Relaxed crystal structures

SrSnAs2 (I4/mcm), relaxed in r2SCANh:
{"group": "I4/mcm", "cell": {"a": 7.783, "c": 6.923}, "sites": [["Sr", "4a", 0, 0, 0.25], ["Sn", "4b", 0, 0.5, 0.25], ["As", "8h", 0.1827, 0.6827, 0]]}

CaSnAs2 (I4/mcm), relaxed in r2SCAN+rVV10:
{"group": "I4/mcm", "cell": {"a": 7.533, "c": 6.744}, "sites": [["Ca", "4a", 0, 0, 0.25], ["Sn", "4b", 0, 0.5, 0.25], ["As", "8h", 0.192, 0.692, 0]]}

SrSnAs2 (P2/m), relaxed in r2SCAN+rVV10:
{"group": "P2/m", "cell": {"a": 7.695, "b": 4.217, "c": 7.243, "beta": 85.55}, "sites": [["Sr", "1d", 0.5, 0, 0], ["Sr", "1b", 0, 0.5, 0], ["Sn", "2n", 0.3103, 0.5, 0.39], ["As", "2n", 0.6434, 0.5, 0.261], ["As", "2m", 0.142, 0, 0.2683]]}
